Relaxed structures: P-3m1 Pr2O2S(0001) on Fm-3m LiCl(100)

7 cells of Pr2O2S(0001) on 8 of LiCl(100), with [1-100] along [011]; the film is strained by +3.8% and +2.8% in the plane and −2.9% along its normal. The learned potential PET-MAD placed the film on the substrate, for up to three pairs of terminations. DFT then relaxed up to 6 Å on each side of the interface, with the rest of the substrate held and the rest of the film rigid, and the same atoms of each slab alone.

The interface (64 Cl, 64 Li, 42 O, 42 Pr and 21 S atoms), relaxed in r2SCAN+rVV10:
233
Lattice="-7.1879 0 0 -3.5939 -14.3757 0 0 0 51.84" pbc="T T F"
Cl -7.185 -10.784 6.542
Cl -3.591 -10.784 6.542
Cl -7.185 -7.19 6.542
Cl -3.591 -7.19 6.542
Cl -7.185 -3.596 6.542
Cl -3.591 -3.596 6.542
Cl -7.185 -0.003 6.542
Cl -3.591 -0.003 6.542
Li -8.982 -12.576 6.719
Li -5.388 -12.576 6.719
Li -8.982 -8.982 6.719
Li -5.388 -8.982 6.719
Li -5.388 -5.388 6.719
Li -1.794 -5.388 6.719
Li -5.388 -1.794 6.719
Li -1.794 -1.794 6.719
Li -10.773 -14.37 9.083
Li -7.179 -14.37 9.083
Cl -8.985 -12.581 9.149
Cl -5.391 -12.581 9.149
Li -7.179 -10.776 9.083
Li -3.585 -10.776 9.083
Cl -8.985 -8.987 9.149
Cl -5.391 -8.987 9.149
Li -7.179 -7.182 9.083
Li -3.585 -7.182 9.083
Cl -5.391 -5.393 9.149
Cl -1.797 -5.393 9.149
Li -7.179 -3.588 9.083
Li -3.585 -3.588 9.083
Cl -5.391 -1.799 9.149
Cl -1.797 -1.799 9.149
Li -8.985 -12.579 11.668
Li -5.391 -12.579 11.668
Cl -7.188 -10.782 11.668
Cl -3.594 -10.782 11.668
Li -8.985 -8.985 11.668
Li -5.391 -8.985 11.668
Cl -7.188 -7.188 11.668
Cl -3.594 -7.188 11.668
Li -5.391 -5.391 11.668
Li -1.797 -5.391 11.668
Cl -7.188 -3.594 11.668
Cl -3.594 -3.594 11.668
Li -5.391 -1.797 11.668
Li -1.797 -1.797 11.668
Cl -3.594 0 11.668
Cl 0 0 11.668
Cl -8.985 -12.579 14.209
Cl -5.391 -12.579 14.209
Li -7.188 -10.782 14.209
Li -3.594 -10.782 14.209
Cl -8.985 -8.985 14.209
Cl -5.391 -8.985 14.209
Li -7.188 -7.188 14.209
Li -3.594 -7.188 14.209
Cl -5.391 -5.391 14.209
Cl -1.797 -5.391 14.209
Li -7.188 -3.594 14.209
Li -3.594 -3.594 14.209
Cl -5.391 -1.797 14.209
Cl -1.797 -1.797 14.209
Li -3.594 0 14.209
Li 0 0 14.209
Li -8.985 -12.579 16.75
Li -5.391 -12.579 16.75
Cl -7.188 -10.782 16.75
Cl -3.594 -10.782 16.75
Li -8.985 -8.985 16.75
Li -5.391 -8.985 16.75
Cl -7.188 -7.188 16.75
Cl -3.594 -7.188 16.75
Li -5.391 -5.391 16.75
Li -1.797 -5.391 16.75
Cl -7.188 -3.594 16.75
Cl -3.594 -3.594 16.75
Li -5.391 -1.797 16.75
Li -1.797 -1.797 16.75
Cl -3.594 0 16.75
Cl 0 0 16.75
Cl -8.985 -12.579 19.292
Cl -5.391 -12.579 19.292
Li -7.188 -10.782 19.292
Li -3.594 -10.782 19.292
Cl -8.985 -8.985 19.292
Cl -5.391 -8.985 19.292
Li -7.188 -7.188 19.292
Li -3.594 -7.188 19.292
Cl -5.391 -5.391 19.292
Cl -1.797 -5.391 19.292
Li -7.188 -3.594 19.292
Li -3.594 -3.594 19.292
Cl -5.391 -1.797 19.292
Cl -1.797 -1.797 19.292
Li -3.594 0 19.292
Li 0 0 19.292
Li -5.431 -5.338 21.667
Cl -10.771 -14.342 21.804
Li -8.993 -12.624 21.815
Li -5.381 -12.546 21.802
Cl -3.604 -10.74 21.825
Li -8.956 -9.068 21.766
Li -5.466 -9.023 21.828
Cl -7.195 -7.17 21.775
Li -1.698 -5.357 21.751
Cl -7.159 -3.593 21.835
Li -1.761 -1.711 21.787
Cl -3.576 -0.018 21.83
Cl -7.222 -10.8 21.858
Cl -3.586 -7.133 21.85
Cl -3.513 -3.662 21.901
Li -5.372 -1.784 21.872
Li -3.578 -7.057 24.157
Cl -5.523 -8.539 24.389
Cl -1.52 -5.465 24.434
Cl -5.267 -2.317 24.4
Cl -1.65 -1.426 24.429
Cl -8.929 -13.062 24.529
Cl -9.072 -9.158 24.502
Cl -5.348 -12.014 24.555
Li -3.186 -3.623 24.716
Li -7.322 -3.263 24.904
Li -3.932 -13.802 24.993
Li -7.546 -11.232 24.969
Li -3.987 -10.079 25.009
Li -7.492 -7.424 24.978
Li -3.87 -0.585 24.958
Cl -4.896 -5.573 25.618
O -2.84 -3.507 26.544
O -7.246 -3.233 26.795
O -3.986 -13.668 26.878
O -7.592 -11.359 26.879
O -4.029 -9.701 26.889
O -7.559 -7.499 26.855
O -3.946 -0.837 26.854
Pr -1.343 -5.071 27.384
Pr -4.939 -2.98 27.376
Pr -1.616 -1.417 27.386
Pr -8.841 -13.421 27.488
Pr -5.237 -11.692 27.488
Pr -8.846 -9.426 27.488
Pr -5.343 -7.747 27.459
S -2.844 -7.307 29.204
S -6.253 -5.348 29.26
S -6.335 -1.199 29.345
S -6.375 -13.556 29.389
S -9.992 -11.472 29.386
S -6.414 -9.496 29.38
S -2.707 -3.263 29.465
Pr -3.965 -13.549 31.227
Pr -7.562 -11.509 31.239
Pr -3.964 -9.431 31.236
Pr -7.552 -7.359 31.223
Pr -3.958 -5.309 31.214
Pr -7.533 -3.259 31.226
Pr -3.955 -1.215 31.232
O -8.754 -13.536 31.823
O -5.16 -11.482 31.823
O -8.754 -9.428 31.823
O -5.16 -7.374 31.823
O -1.566 -5.321 31.823
O -5.16 -3.267 31.823
O -1.566 -1.213 31.823
O -3.954 -13.536 33.568
O -7.548 -11.482 33.568
O -3.954 -9.429 33.568
O -7.548 -7.375 33.568
O -3.954 -5.322 33.568
O -7.548 -3.268 33.568
O -3.954 -1.214 33.568
Pr -8.748 -13.536 34.16
Pr -5.154 -11.482 34.16
Pr -8.748 -9.428 34.16
Pr -5.154 -7.375 34.16
Pr -1.561 -5.321 34.16
Pr -5.154 -3.268 34.16
Pr -1.561 -1.214 34.16
S -6.351 -13.538 36.027
S -9.945 -11.484 36.027
S -6.351 -9.43 36.027
S -2.757 -7.377 36.027
S -6.351 -5.323 36.027
S -2.757 -3.269 36.027
S -6.351 -1.216 36.027
Pr -3.957 -13.536 37.894
Pr -7.551 -11.482 37.894
Pr -3.957 -9.428 37.894
Pr -7.551 -7.375 37.894
Pr -3.957 -5.321 37.894
Pr -7.551 -3.267 37.894
Pr -3.957 -1.214 37.894
O -8.754 -13.536 38.486
O -5.16 -11.482 38.486
O -8.754 -9.428 38.486
O -5.16 -7.374 38.486
O -1.566 -5.321 38.486
O -5.16 -3.267 38.486
O -1.566 -1.213 38.486
O -3.954 -13.536 40.231
O -7.548 -11.482 40.231
O -3.954 -9.429 40.231
O -7.548 -7.375 40.231
O -3.954 -5.322 40.231
O -7.548 -3.268 40.231
O -3.954 -1.214 40.231
Pr -8.758 -13.539 40.85
Pr -5.164 -11.485 40.85
Pr -8.758 -9.431 40.85
Pr -5.164 -7.378 40.85
Pr -1.57 -5.324 40.85
Pr -5.164 -3.271 40.85
Pr -1.57 -1.217 40.85
S -6.357 -13.537 42.779
S -9.951 -11.483 42.779
S -6.357 -9.429 42.779
S -2.764 -7.375 42.779
S -6.357 -5.322 42.779
S -2.764 -3.268 42.779
S -6.357 -1.215 42.779
Pr -3.964 -13.537 44.714
Pr -7.558 -11.484 44.714
Pr -3.964 -9.43 44.714
Pr -7.558 -7.376 44.714
Pr -3.964 -5.323 44.714
Pr -7.558 -3.269 44.714
Pr -3.964 -1.215 44.714
O -8.752 -13.538 45.252
O -5.159 -11.484 45.252
O -8.752 -9.43 45.252
O -5.159 -7.377 45.252
O -1.565 -5.323 45.252
O -5.159 -3.269 45.252
O -1.565 -1.216 45.252

The strained slab of P-3m1 Pr2O2S(0001) alone (42 O, 42 Pr and 21 S atoms), relaxed in r2SCAN+rVV10:
105
Lattice="-7.1879 0 0 -3.5939 -14.3757 0 0 0 32" pbc="T T F"
O -3.905 -13.479 6.893
O -7.499 -11.426 6.893
O -3.905 -9.372 6.893
O -7.499 -7.318 6.893
O -3.905 -5.265 6.893
O -7.499 -3.211 6.893
O -3.905 -1.157 6.893
Pr -8.694 -13.479 7.439
Pr -5.1 -11.426 7.439
Pr -8.694 -9.372 7.439
Pr -5.1 -7.318 7.439
Pr -1.506 -5.265 7.439
Pr -5.1 -3.211 7.439
Pr -1.507 -1.157 7.439
S -6.299 -13.479 9.327
S -9.893 -11.426 9.327
S -6.299 -9.372 9.327
S -2.705 -7.318 9.327
S -6.299 -5.264 9.327
S -2.705 -3.211 9.327
S -6.299 -1.157 9.327
Pr -3.902 -13.479 11.199
Pr -7.497 -11.426 11.199
Pr -3.902 -9.372 11.199
Pr -7.497 -7.318 11.199
Pr -3.902 -5.265 11.199
Pr -7.497 -3.211 11.199
Pr -3.902 -1.157 11.199
O -8.699 -13.479 11.797
O -5.105 -11.425 11.797
O -8.699 -9.372 11.797
O -5.105 -7.318 11.797
O -1.511 -5.264 11.797
O -5.105 -3.211 11.797
O -1.511 -1.157 11.797
O -3.9 -13.48 13.542
O -7.494 -11.426 13.542
O -3.9 -9.372 13.542
O -7.494 -7.319 13.542
O -3.9 -5.265 13.542
O -7.494 -3.211 13.542
O -3.9 -1.158 13.542
Pr -8.694 -13.479 14.134
Pr -5.1 -11.426 14.134
Pr -8.694 -9.372 14.134
Pr -5.1 -7.318 14.134
Pr -1.506 -5.265 14.134
Pr -5.1 -3.211 14.134
Pr -1.506 -1.157 14.134
S -6.297 -13.481 16.001
S -9.891 -11.427 16.001
S -6.297 -9.374 16.001
S -2.703 -7.32 16.001
S -6.297 -5.266 16.001
S -2.703 -3.213 16.001
S -6.297 -1.159 16.001
Pr -3.902 -13.479 17.868
Pr -7.496 -11.426 17.868
Pr -3.902 -9.372 17.868
Pr -7.496 -7.318 17.868
Pr -3.902 -5.264 17.868
Pr -7.496 -3.211 17.868
Pr -3.902 -1.157 17.868
O -8.699 -13.479 18.46
O -5.105 -11.425 18.46
O -8.699 -9.372 18.46
O -5.105 -7.318 18.46
O -1.511 -5.264 18.46
O -5.105 -3.211 18.46
O -1.511 -1.157 18.46
O -3.9 -13.48 20.205
O -7.494 -11.426 20.205
O -3.9 -9.372 20.205
O -7.494 -7.319 20.205
O -3.9 -5.265 20.205
O -7.494 -3.211 20.205
O -3.9 -1.158 20.205
Pr -8.703 -13.482 20.825
Pr -5.109 -11.429 20.825
Pr -8.703 -9.375 20.825
Pr -5.109 -7.321 20.825
Pr -1.515 -5.268 20.825
Pr -5.109 -3.214 20.825
Pr -1.515 -1.16 20.825
S -6.303 -13.48 22.754
S -9.897 -11.426 22.754
S -6.303 -9.373 22.754
S -2.709 -7.319 22.754
S -6.303 -5.265 22.754
S -2.709 -3.212 22.754
S -6.303 -1.158 22.754
Pr -3.909 -13.481 24.688
Pr -7.503 -11.427 24.688
Pr -3.909 -9.374 24.688
Pr -7.503 -7.32 24.688
Pr -3.909 -5.266 24.688
Pr -7.503 -3.213 24.688
Pr -3.909 -1.159 24.688
O -8.698 -13.481 25.226
O -5.104 -11.427 25.226
O -8.698 -9.374 25.226
O -5.104 -7.32 25.226
O -1.51 -5.266 25.226
O -5.104 -3.213 25.226
O -1.51 -1.159 25.226
